Relaxed crystal structures

MgCrHf2N4 (I-4m2), relaxed in r2SCAN:
{"group": "I-4m2", "cell": {"a": 4.43, "c": 8.788}, "sites": [["Hf", "2a", 0, 0, 0], ["Hf", "2c", 0, 0.5, 0.25], ["Mg", "2b", 0, 0, 0.5], ["Cr", "2d", 0, 0.5, 0.75], ["N", "4e", 0, 0, 0.2484], ["N", "4f", 0, 0.5, 0.5002]]}

MgMnHf2N4 (I-4m2), relaxed in r2SCAN:
{"group": "I-4m2", "cell": {"a": 4.401, "c": 9.245}, "sites": [["Hf", "2a", 0, 0, 0], ["Hf", "2c", 0, 0.5, 0.25], ["Mg", "2b", 0, 0, 0.5], ["Mn", "2d", 0, 0.5, 0.75], ["N", "4e", 0, 0, 0.2411], ["N", "4f", 0, 0.5, 0.4867]]}

LiHf2TiN4 (I-4m2), relaxed in r2SCAN:
{"group": "I-4m2", "cell": {"a": 4.382, "c": 8.78}, "sites": [["Hf", "2a", 0, 0, 0], ["Hf", "2c", 0, 0.5, 0.25], ["Li", "2b", 0, 0, 0.5], ["Ti", "2d", 0, 0.5, 0.75], ["N", "4e", 0, 0, 0.2446], ["N", "4f", 0, 0.5, 0.5045]]}

LiCrHf2N4 (I-4m2), relaxed in r2SCAN:
{"group": "I-4m2", "cell": {"a": 4.365, "c": 8.786}, "sites": [["Hf", "2a", 0, 0, 0], ["Hf", "2c", 0, 0.5, 0.25], ["Li", "2b", 0, 0, 0.5], ["Cr", "2d", 0, 0.5, 0.75], ["N", "4e", 0, 0, 0.2439], ["N", "4f", 0, 0.5, 0.4998]]}

LiScHf2N4 (I-4m2), relaxed in PBEsol:
{"group": "I-4m2", "cell": {"a": 4.418, "c": 9.013}, "sites": [["Hf", "2a", 0, 0, 0], ["Hf", "2c", 0, 0.5, 0.25], ["Li", "2b", 0, 0, 0.5], ["Sc", "2d", 0, 0.5, 0.75], ["N", "4e", 0, 0, 0.2385], ["N", "4f", 0, 0.5, 0.494]]}

LiHf2VN4 (I-4m2), relaxed in PBEsol:
{"group": "I-4m2", "cell": {"a": 4.336, "c": 8.619}, "sites": [["Hf", "2a", 0, 0, 0], ["Hf", "2c", 0, 0.5, 0.25], ["Li", "2b", 0, 0, 0.5], ["V", "2d", 0, 0.5, 0.75], ["N", "4e", 0, 0, 0.2488], ["N", "4f", 0, 0.5, 0.5057]]}
